Relaxed structures from a DFT study of interstitial Cl at the 90° Shockley partial in Ge (Fd-3m)

They can include metastable forms and reference structures, such as a clean host or a free molecule. Learned potentials proposed many of the starting structures, and made any amorphous part.

The defect in the dipole's cell (ClGe576, charge -1), relaxed in r2SCAN:
577
Lattice="19.6782 -19.7375 0.0104 21.9969 19.7375 -0.0297 0 0 16.0607" pbc="T T T"
Ge 20.526 -16.855 0.021
Ge 22.803 -16.014 0.017
Ge 15.751 -13.569 0.013
Ge 22.709 -13.555 0.011
Ge 18.066 -12.74 0.015
Ge 24.986 -12.685 0.008
Ge 11.008 -10.317 0.014
Ge 18.025 -10.275 0.011
Ge 24.958 -10.242 0.003
Ge 20.344 -9.456 0.009
Ge 20.361 -6.996 0.011
Ge 8.617 -6.152 0.008
Ge 15.726 -6.167 0.003
Ge 22.68 -6.174 0.008
Ge 29.592 -6.17 0.004
Ge 8.533 -3.674 -0.001
Ge 15.822 -3.696 0.005
Ge 22.764 -3.718 0.013
Ge 29.647 -3.72 0.039
Ge 3.845 -2.88 0.022
Ge 18.191 -2.885 0.005
Ge 25.08 -2.893 0.011
Ge 18.491 -0.431 0.011
Ge 38.441 -0.434 0.003
Ge 20.816 0.417 -0.001
Ge 27.486 0.393 0.043
Ge 36.156 0.383 -0.007
Ge 35.562 2.808 0.009
Ge 7.68 2.92 -0.004
Ge 21.134 2.869 0.005
Ge 14.354 3.021 0.016
Ge 23.481 3.699 0.005
Ge 37.856 3.704 0.002
Ge 16.656 3.766 0.003
Ge 30.652 6.034 -0.014
Ge 16.723 6.202 0.001
Ge 23.607 6.161 -0.001
Ge 33 6.911 -0.018
Ge 19.028 7.009 -0.003
Ge 25.951 6.968 -0.001
Ge 25.985 9.437 -0.005
Ge 19.053 9.456 -0.003
Ge 28.321 10.247 0.001
Ge 14.469 10.268 0.006
Ge 21.357 10.281 -0.009
Ge 14.449 12.701 0.027
Ge 21.326 12.737 -0.01
Ge 28.296 12.728 -0.008
Ge 16.742 13.51 -0.017
Ge 23.632 13.561 -0.011
Ge 23.539 16.021 -0.011
Ge 18.929 16.832 -0.008
Ge 31.96 -2.948 0.087
Ge 3.537 -0.413 0.095
Ge 25.196 -0.433 0.059
Ge 1.186 0.419 0.055
Ge 7.957 0.45 0.073
Ge 13.912 0.644 0.276
Ge 32.567 -0.597 0.525
Ge 11.598 0.654 1.307
Ge 34.803 -0.632 1.744
Ge 11.042 3.008 1.842
Ge 12.197 -6.092 1.943
Ge 12.23 -3.585 1.876
Ge 28.748 -0.449 1.943
Ge 8.723 7.076 1.936
Ge 17.073 -16.857 2.031
Ge 19.362 -16.014 2.031
Ge 19.249 -13.558 2.021
Ge 26.134 -13.522 1.999
Ge 14.509 -12.808 2.017
Ge 21.549 -12.73 2.017
Ge 14.502 -10.311 2.01
Ge 21.509 -10.274 2.013
Ge 28.384 -10.239 1.979
Ge 9.841 -9.451 2.021
Ge 16.839 -9.473 2.02
Ge 30.697 -9.482 1.993
Ge 23.81 -9.437 2.013
Ge 30.692 -7.063 1.997
Ge 16.866 -6.993 2.024
Ge 23.832 -6.987 2.011
Ge 9.846 -6.939 2.01
Ge 19.208 -6.178 2.021
Ge 26.142 -6.167 2
Ge 5.045 -3.693 2.035
Ge 19.301 -3.712 2.029
Ge 26.218 -3.715 2.006
Ge 35.241 -3.019 2.003
Ge 21.641 -2.882 2.023
Ge 28.529 -2.907 2.034
Ge 7.365 -2.83 2.045
Ge 14.669 -2.821 1.99
Ge 17.471 0.42 2.044
Ge 39.446 0.423 2.027
Ge 4.278 2.886 2.019
Ge 17.709 2.877 2.015
Ge 24.617 2.865 2.014
Ge 34.18 3.51 1.99
Ge 20.028 3.707 2.016
Ge 27.024 3.654 2.006
Ge 6.519 3.772 1.983
Ge 13.271 3.905 1.996
Ge 34.164 6.033 1.987
Ge 27.119 6.13 2.004
Ge 20.144 6.165 2.007
Ge 13.302 6.311 2.004
Ge 29.495 6.893 2.013
Ge 15.612 7.04 2.006
Ge 22.465 6.995 2.006
Ge 29.512 9.404 2.002
Ge 15.618 9.468 2.01
Ge 22.503 9.456 2.003
Ge 17.912 10.283 2.005
Ge 24.826 10.276 2.001
Ge 17.879 12.725 2.006
Ge 24.803 12.743 2
Ge 20.168 13.553 2.001
Ge 27.124 13.574 2
Ge 20.075 16.003 1.998
Ge 22.354 16.844 1.999
Ge 22.077 19.309 2.024
Ge 32.982 -6.27 2.069
Ge 32.968 -3.847 2.103
Ge 15.162 -0.387 2.086
Ge 21.834 -0.42 2.051
Ge 4.696 0.435 2.102
Ge 24.15 0.43 2.058
Ge 31.706 2.74 2.07
Ge 7.105 -0.356 2.203
Ge 31.095 0.325 2.254
Ge 11.736 -0.358 3.607
Ge 35.806 0.344 3.842
Ge 11.13 -2.769 3.91
Ge 38.213 -0.438 3.946
Ge 9.892 3.861 3.864
Ge 9.879 6.284 3.92
Ge 20.529 -16.854 4.039
Ge 22.804 -16.01 4.036
Ge 15.735 -13.592 4.02
Ge 22.701 -13.559 4.025
Ge 18.055 -12.756 4.024
Ge 24.986 -12.725 4.017
Ge 11.008 -10.319 4.023
Ge 18.024 -10.289 4.022
Ge 24.944 -10.282 4.015
Ge 20.345 -9.464 4.02
Ge 27.235 -9.46 3.996
Ge 13.335 -9.442 4.009
Ge 20.373 -7.002 4.02
Ge 27.235 -7.033 4.006
Ge 13.348 -6.936 3.986
Ge 29.545 -6.3 4
Ge 22.692 -6.168 4.017
Ge 8.688 -6.066 4.029
Ge 15.706 -6.139 4.03
Ge 29.569 -3.896 4.01
Ge 36.344 -3.768 4.042
Ge 15.773 -3.656 4.04
Ge 22.787 -3.711 4.017
Ge 8.676 -3.543 4.024
Ge 3.816 -2.892 4.035
Ge 18.161 -2.87 4.039
Ge 25.107 -2.882 4.011
Ge 25.328 -0.426 4.005
Ge 1.176 0.421 4.041
Ge 27.66 0.367 3.96
Ge 28.153 2.802 4.034
Ge 35.498 2.812 3.977
Ge 14.288 2.913 3.982
Ge 21.14 2.873 4.026
Ge 7.63 3.018 4.017
Ge 16.601 3.71 4.016
Ge 23.489 3.709 4.021
Ge 37.82 3.677 3.99
Ge 16.701 6.162 4.011
Ge 23.614 6.173 4.013
Ge 33.001 6.907 4.005
Ge 19.008 6.988 4.013
Ge 25.962 6.983 4.007
Ge 12.165 7.08 4.009
Ge 19.041 9.44 4.011
Ge 12.16 9.499 4.012
Ge 26.004 9.459 4.005
Ge 14.474 10.25 4.024
Ge 21.346 10.271 4.012
Ge 28.346 10.284 4.001
Ge 14.457 12.67 4.044
Ge 21.316 12.728 4.011
Ge 28.345 12.781 3.999
Ge 16.729 13.528 4.019
Ge 23.619 13.55 4.007
Ge 23.519 16.008 4.006
Ge 18.916 16.845 3.999
Ge 31.806 -3.009 4.121
Ge 3.5 -0.426 4.051
Ge 18.437 -0.412 4.113
Ge 14.024 0.448 4.064
Ge 20.784 0.423 4.083
Ge 30.605 3.558 4.108
Ge 30.644 6.063 4.059
Ge 8.071 0.63 4.302
Ge 31.232 -0.649 4.575
Ge 10.371 0.645 5.348
Ge 28.943 -0.641 5.761
Ge 10.926 2.989 5.872
Ge 17.021 -16.874 6.038
Ge 19.326 -16.037 6.039
Ge 19.23 -13.575 6.036
Ge 26.132 -13.508 6.039
Ge 14.558 -12.754 6.029
Ge 21.534 -12.746 6.034
Ge 14.53 -10.275 6.014
Ge 21.495 -10.288 6.031
Ge 28.39 -10.253 5.998
Ge 9.842 -9.458 6.033
Ge 16.862 -9.454 6.027
Ge 23.798 -9.457 6.022
Ge 30.69 -9.456 6.028
Ge 9.846 -6.951 6.033
Ge 16.889 -6.985 6.024
Ge 23.816 -7.008 6.025
Ge 30.684 -7.037 6.031
Ge 19.23 -6.172 6.027
Ge 26.121 -6.199 6.014
Ge 12.191 -6.1 6.01
Ge 26.179 -3.761 6.018
Ge 5.031 -3.719 6.028
Ge 19.331 -3.71 6.028
Ge 12.216 -3.596 5.986
Ge 28.485 -3.019 5.995
Ge 21.676 -2.876 6.027
Ge 35.169 -2.91 6.019
Ge 7.329 -2.829 6.02
Ge 21.96 -0.422 6.042
Ge 34.936 -0.436 5.972
Ge 24.298 0.419 6.031
Ge 39.333 0.398 5.985
Ge 4.285 2.899 6.03
Ge 17.689 2.874 6.033
Ge 24.625 2.872 6.026
Ge 34.32 3.649 6.023
Ge 20.02 3.704 6.029
Ge 27.002 3.679 6.021
Ge 6.531 3.796 6.044
Ge 13.232 3.753 5.999
Ge 27.11 6.149 6.018
Ge 34.236 6.125 6.009
Ge 13.269 6.2 6.005
Ge 20.138 6.164 6.023
Ge 15.58 6.985 6.017
Ge 22.464 6.988 6.021
Ge 29.466 6.958 6.032
Ge 8.738 7.053 5.955
Ge 15.604 9.42 6.022
Ge 22.502 9.449 6.018
Ge 29.5 9.443 6.018
Ge 17.899 10.258 6.018
Ge 24.827 10.263 6.015
Ge 17.873 12.703 6.018
Ge 24.799 12.729 6.011
Ge 20.156 13.56 6.013
Ge 27.119 13.551 6.008
Ge 20.068 16.018 6.015
Ge 22.352 16.85 6.013
Ge 22.039 19.316 6.001
Ge 32.987 -6.268 6.053
Ge 32.953 -3.849 6.089
Ge 14.621 -2.818 6.072
Ge 6.827 -0.388 6.127
Ge 4.533 0.433 6.07
Ge 17.271 0.433 6.113
Ge 31.99 2.787 6.087
Ge 14.859 -0.346 6.212
Ge 32.623 0.372 6.263
Ge 10.236 -0.39 7.622
Ge 10.853 -2.805 7.918
Ge 27.937 0.34 7.872
Ge 9.893 3.849 7.913
Ge 20.521 -16.859 8.044
Ge 22.798 -16.018 8.044
Ge 15.739 -13.583 8.044
Ge 22.705 -13.561 8.04
Ge 18.057 -12.746 8.045
Ge 24.98 -12.692 8.037
Ge 11.014 -10.311 8.044
Ge 18.025 -10.277 8.041
Ge 24.95 -10.251 8.032
Ge 13.348 -9.464 8.024
Ge 20.346 -9.453 8.039
Ge 27.248 -9.434 8.006
Ge 13.377 -6.975 8.001
Ge 20.375 -6.99 8.04
Ge 27.265 -6.997 8.02
Ge 8.618 -6.153 8.039
Ge 15.729 -6.165 8.033
Ge 22.699 -6.163 8.036
Ge 29.57 -6.206 8.037
Ge 29.607 -3.77 8.029
Ge 36.321 -3.761 8.016
Ge 8.534 -3.675 8.03
Ge 15.826 -3.694 8.035
Ge 22.799 -3.701 8.037
Ge 3.845 -2.882 8.049
Ge 18.195 -2.882 8.035
Ge 25.13 -2.872 8.026
Ge 18.495 -0.428 8.039
Ge 25.499 -0.427 7.975
Ge 38.29 -0.432 8.03
Ge 20.824 0.418 8.02
Ge 28.21 2.808 7.984
Ge 35.523 2.784 8.034
Ge 7.68 2.919 8.027
Ge 21.142 2.869 8.034
Ge 14.35 3.024 8.049
Ge 30.623 3.594 8.018
Ge 23.493 3.701 8.034
Ge 37.823 3.685 8.028
Ge 16.651 3.771 8.036
Ge 30.655 6.088 8.016
Ge 16.719 6.206 8.033
Ge 23.609 6.162 8.03
Ge 9.869 6.271 7.966
Ge 33.01 6.92 8.017
Ge 19.024 7.012 8.029
Ge 25.955 6.966 8.031
Ge 12.165 7.051 8.008
Ge 25.988 9.436 8.027
Ge 12.16 9.474 8.015
Ge 19.05 9.459 8.027
Ge 14.473 10.236 8.025
Ge 28.323 10.249 8.034
Ge 21.355 10.285 8.022
Ge 14.454 12.657 8.035
Ge 21.324 12.741 8.018
Ge 28.297 12.728 8.024
Ge 16.722 13.533 8.014
Ge 23.631 13.561 8.018
Ge 23.54 16.02 8.017
Ge 18.904 16.844 8.02
Ge 31.912 -3.016 8.126
Ge 3.529 -0.416 8.106
Ge 35.93 0.32 8.082
Ge 1.174 0.415 8.054
Ge 7.961 0.449 8.103
Ge 13.904 0.648 8.311
Ge 32.393 -0.643 8.483
Ge 11.595 0.655 9.344
Ge 12.231 -3.584 9.906
Ge 11.04 3.01 9.876
Ge 17.07 -16.862 10.047
Ge 19.25 -13.558 10.048
Ge 26.13 -13.524 10.03
Ge 21.549 -12.729 10.045
Ge 14.506 -10.31 10.041
Ge 21.512 -10.272 10.043
Ge 28.376 -10.243 10.013
Ge 30.683 -9.481 10.036
Ge 23.813 -9.434 10.043
Ge 30.676 -7.062 10.042
Ge 23.839 -6.983 10.043
Ge 9.847 -6.939 10.042
Ge 19.216 -6.174 10.048
Ge 26.15 -6.162 10.033
Ge 12.198 -6.091 9.973
Ge 26.232 -3.71 10.036
Ge 35.192 -3.013 10.045
Ge 21.664 -2.878 10.042
Ge 28.548 -2.914 10.044
Ge 14.67 -2.82 10.019
Ge 34.567 -0.643 10.002
Ge 28.801 -0.467 10.014
Ge 21.919 -0.42 10.022
Ge 24.279 0.41 9.963
Ge 39.445 0.417 9.998
Ge 4.275 2.885 10.046
Ge 17.709 2.88 10.045
Ge 24.65 2.858 10.029
Ge 34.194 3.511 10.028
Ge 27.059 3.634 10.025
Ge 20.03 3.707 10.04
Ge 6.516 3.771 10.011
Ge 13.268 3.905 10.029
Ge 34.17 6.033 10.026
Ge 27.133 6.117 10.027
Ge 20.144 6.165 10.035
Ge 13.3 6.312 10.039
Ge 15.611 7.041 10.041
Ge 22.465 6.994 10.034
Ge 8.718 7.073 9.969
Ge 29.514 9.41 10.038
Ge 15.617 9.467 10.045
Ge 22.503 9.456 10.032
Ge 17.909 10.287 10.032
Ge 24.827 10.275 10.031
Ge 17.875 12.73 10.026
Ge 24.803 12.742 10.03
Ge 20.164 13.558 10.026
Ge 27.124 13.574 10.031
Ge 20.07 16.006 10.018
Ge 22.35 16.844 10.019
Ge 22.074 19.309 10.016
Ge 19.358 -16.015 10.052
Ge 14.513 -12.807 10.05
Ge 9.845 -9.451 10.054
Ge 16.843 -9.47 10.05
Ge 16.873 -6.99 10.052
Ge 32.988 -6.351 10.068
Ge 32.971 -3.961 10.102
Ge 5.045 -3.693 10.064
Ge 19.317 -3.706 10.053
Ge 7.364 -2.83 10.074
Ge 15.161 -0.387 10.113
Ge 4.689 0.433 10.12
Ge 17.469 0.423 10.067
Ge 31.715 2.766 10.07
Ge 29.502 6.903 10.055
Ge 7.1 -0.356 10.228
Ge 31.09 0.368 10.236
Ge 11.735 -0.358 11.64
Ge 35.988 0.346 11.846
Ge 11.13 -2.769 11.941
Ge 32.539 -0.617 11.922
Ge 27.588 0.405 11.941
Ge 9.889 3.863 11.896
Ge 24.993 -12.712 12.047
Ge 24.958 -10.263 12.046
Ge 20.349 -9.46 12.05
Ge 13.339 -9.439 12.039
Ge 27.252 -9.427 12.029
Ge 20.375 -6.999 12.05
Ge 27.268 -6.989 12.043
Ge 13.351 -6.934 12.016
Ge 22.693 -6.167 12.047
Ge 29.578 -6.2 12.048
Ge 29.632 -3.761 12.049
Ge 22.789 -3.711 12.048
Ge 25.11 -2.886 12.04
Ge 25.279 -0.425 12.004
Ge 38.347 -0.421 11.987
Ge 1.176 0.423 12.045
Ge 35.534 2.797 12.011
Ge 14.289 2.911 12.011
Ge 21.148 2.87 12.044
Ge 7.627 3.019 12.047
Ge 16.601 3.713 12.047
Ge 23.498 3.697 12.032
Ge 37.837 3.683 12.015
Ge 16.7 6.166 12.046
Ge 23.619 6.164 12.036
Ge 9.878 6.287 11.952
Ge 33.013 6.91 12.043
Ge 19.009 6.987 12.041
Ge 25.968 6.972 12.03
Ge 12.164 7.084 12.043
Ge 19.041 9.439 12.036
Ge 12.161 9.504 12.046
Ge 26.005 9.452 12.032
Ge 21.345 10.271 12.04
Ge 28.347 10.281 12.037
Ge 21.315 12.728 12.035
Ge 28.344 12.78 12.032
Ge 16.739 13.533 12.043
Ge 23.618 13.552 12.034
Ge 23.517 16.01 12.03
Ge 18.933 16.852 12.024
Ge 20.53 -16.851 12.062
Ge 22.806 -16.005 12.063
Ge 15.75 -13.588 12.05
Ge 22.706 -13.551 12.054
Ge 18.065 -12.749 12.054
Ge 11.013 -10.318 12.057
Ge 18.03 -10.284 12.052
Ge 8.687 -6.066 12.06
Ge 15.71 -6.136 12.057
Ge 36.355 -3.764 12.056
Ge 15.778 -3.654 12.065
Ge 8.674 -3.543 12.054
Ge 31.929 -2.978 12.079
Ge 3.814 -2.89 12.062
Ge 18.169 -2.868 12.06
Ge 3.498 -0.424 12.069
Ge 18.464 -0.413 12.116
Ge 14.026 0.447 12.093
Ge 20.824 0.417 12.061
Ge 28.18 2.816 12.081
Ge 30.65 3.542 12.146
Ge 30.66 6.052 12.094
Ge 14.477 10.254 12.062
Ge 14.465 12.675 12.077
Ge 8.061 0.631 12.332
Ge 10.365 0.645 13.377
Ge 10.925 2.987 13.902
Ge 14.538 -10.265 14.044
Ge 28.398 -10.238 14.028
Ge 12.191 -6.101 14.04
Ge 12.217 -3.596 14.015
Ge 28.199 -0.639 14.035
Ge 35.198 -0.428 14.005
Ge 24.24 0.423 14.047
Ge 39.443 0.415 14.016
Ge 13.233 3.75 14.028
Ge 34.372 3.668 14.047
Ge 27.111 6.147 14.048
Ge 34.259 6.139 14.047
Ge 13.271 6.196 14.033
Ge 20.141 6.16 14.049
Ge 22.467 6.982 14.046
Ge 8.741 7.064 13.985
Ge 22.503 9.444 14.044
Ge 17.904 10.252 14.046
Ge 24.826 10.261 14.042
Ge 17.881 12.694 14.039
Ge 24.797 12.728 14.038
Ge 20.163 13.556 14.043
Ge 27.116 13.554 14.039
Ge 20.077 16.012 14.037
Ge 22.359 16.851 14.042
Ge 22.106 19.323 14.042
Ge 17.044 -16.867 14.067
Ge 19.341 -16.028 14.071
Ge 19.239 -13.569 14.066
Ge 26.134 -13.501 14.069
Ge 14.575 -12.74 14.056
Ge 21.54 -12.741 14.064
Ge 21.497 -10.286 14.062
Ge 9.84 -9.459 14.065
Ge 23.799 -9.457 14.054
Ge 16.867 -9.448 14.056
Ge 30.695 -9.431 14.057
Ge 9.845 -6.951 14.064
Ge 16.889 -6.98 14.054
Ge 23.807 -7.012 14.058
Ge 30.705 -7.003 14.06
Ge 19.227 -6.171 14.056
Ge 26.11 -6.205 14.051
Ge 33.007 -6.228 14.088
Ge 26.161 -3.773 14.061
Ge 32.995 -3.802 14.104
Ge 5.027 -3.716 14.058
Ge 19.325 -3.71 14.055
Ge 28.477 -3.041 14.067
Ge 21.667 -2.879 14.055
Ge 35.237 -2.907 14.054
Ge 7.326 -2.827 14.05
Ge 14.624 -2.819 14.099
Ge 21.923 -0.423 14.059
Ge 4.52 0.433 14.101
Ge 17.295 0.428 14.129
Ge 32.078 2.758 14.101
Ge 4.283 2.902 14.06
Ge 17.695 2.871 14.058
Ge 24.608 2.87 14.053
Ge 20.026 3.698 14.05
Ge 26.984 3.677 14.05
Ge 6.529 3.8 14.075
Ge 29.473 6.938 14.065
Ge 15.579 6.993 14.054
Ge 15.603 9.432 14.064
Ge 29.501 9.431 14.051
Ge 6.818 -0.386 14.158
Ge 14.875 -0.348 14.235
Ge 32.902 0.353 14.21
Cl 30.176 0.284 14.369
Ge 10.233 -0.39 15.651
Ge 10.853 -2.805 15.947
Ge 9.893 3.851 15.942
Ge 27.259 -9.418 16.037
Ge 13.374 -6.978 16.031
Ge 36.354 -3.796 16.042
Ge 28.145 2.802 16.031
Ge 30.628 3.512 16.037
Ge 9.872 6.274 15.993
Ge 12.169 7.052 16.033
Ge 12.167 9.476 16.036
Ge 13.345 -9.468 16.053
Ge 27.28 -6.976 16.053
